Relaxed structures from a DFT study of the gas-phase addition RuOF4 + CH3OH → Ru(CH3O)(OH)F4

They can include metastable forms and fragments. Learned potentials proposed many of the starting structures.

A free molecule (1 C, 4 F, 4 H, 2 O and 1 Ru atoms, triplet), relaxed in ωB97X-D3(BJ):
12
pbc="F F F"
Ru 0.37 0.093 0.848
C -0.805 -0.43 -1.869
H -1.433 -1.052 -2.521
H 0.24 -0.32 -2.234
H -1.159 0.625 -1.801
O -0.761 -0.923 -0.589
F 1.032 -1.568 1.314
F -1.026 -0.154 2.027
F -0.458 1.623 0.177
F 1.669 0.276 -0.451
O 1.345 0.987 2.103
H 0.987 0.842 2.996

The reactants' complex (1 C, 4 F, 4 H, 2 O and 1 Ru atoms, singlet), relaxed in ωB97X-D3(BJ):
12
pbc="F F F"
Ru 1.275 0.21 -0.403
F 0.567 1.878 0.08
F -0.012 0.316 -1.748
F 1.792 -1.317 -1.352
F 2.596 1.116 -1.261
O 1.843 -0.201 1.031
C -1.533 -0.082 0.839
H -1.846 0.643 0.074
H -2.358 -0.75 1.121
H -1.157 0.448 1.721
O -0.437 -0.891 0.344
H -0.731 -1.37 -0.447
